Ag4TiTe2S2 (C2)

Ag4TiTe2S2 was modelled from Ag4TiTe4 (I-42m; itself a constructed crystal) by replacing 50% of the Te by S in an ordered pattern.

We optimised the atoms and lattice with plane-wave HSE06 in our DFT code, keeping the symmetry. For comparison we relaxed it with r2SCAN (our DFT code), the hybrid B3LYP+SOC (our DFT code) and the machine-learned potential PET-OMat-S.

Computing times, on virtual CPUs of a shared AMD EPYC server
Method | k-points | One run
HSE06 (our DFT code) | 3×3×3 | 69 s on 2 CPUs
r2SCAN (our DFT code) | 6×6×6 | 3.5 min on 1 CPU
mBJ (VASP) | 6×6×6 | not given
TASK (VASP) | 6×6×6 | not given
B3LYP+SOC (our DFT code) | 3×3×3 | 3.4 min on 8 CPUs
PET-OMat-S | n/a | under 1 s on 1 CPU
One run is the wall time to compute the 9-atom cell from scratch, at fixed geometry with those k-points, plus any analysis of its bands, orbitals and charges, which differs between methods. Semilocal runs correct the energies, forces and stresses of HSE06 (our DFT code) and B3LYP+SOC (our DFT code) for a coarse k-mesh, and a single run's time leaves them out.

The B3LYP+SOC k-mesh misses a band edge, which was reached by a step of 0.26 eV along the r2SCAN bands. The formation energy's elemental references include the S8 molecule. B3LYP is a global hybrid with parameters that were fitted to molecules. The HSE06 k-mesh is coarse, which can put its gap about 0.05 eV off.

The crystal is monoclinic (C2). Its primitive cell in POSCAR format:
Ag4TiTe2S2
1.0
2.3116 -6.9931 0.0684
7.5067 0.1743 0.055
-4.8775 3.3788 4.3642
Ti Ag Te S
1 4 2 2
Direct
0.0141 0 0.0141
0.0314 0.5 0.5314
0.5084 0 0.5084
0.2467 0.2053 0.925
0.7196 0.7947 0.0414
0.8986 0.3716 0.0075
0.6359 0.6284 0.527
0.334 0.8948 0.0061
0.1112 0.1052 0.4392

At 0 K, HSE06 finds no imaginary vibration at the zone centre.

Band gap (eV): HSE06 gives 1.93, r2SCAN gives 1.33, B3LYP+SOC gives 2.23
Formation energy (eV/atom): HSE06 gives −0.490, r2SCAN gives −0.459, PET-OMat-S gives −0.386
Volume per atom (Å³): HSE06 gives 26.01, r2SCAN gives 25.53, B3LYP+SOC gives 27.96, PET-OMat-S gives 26.06
Bulk modulus (GPa): PET-OMat-S gives 38
Harmonic-mean electron mass (m_e): r2SCAN gives 2.440
Harmonic-mean hole mass (m_e): r2SCAN gives 0.93
Shear modulus (GPa): PET-OMat-S gives 14
Debye temperature from elasticity (K): PET-OMat-S gives 180

In HSE06 the gap is indirect.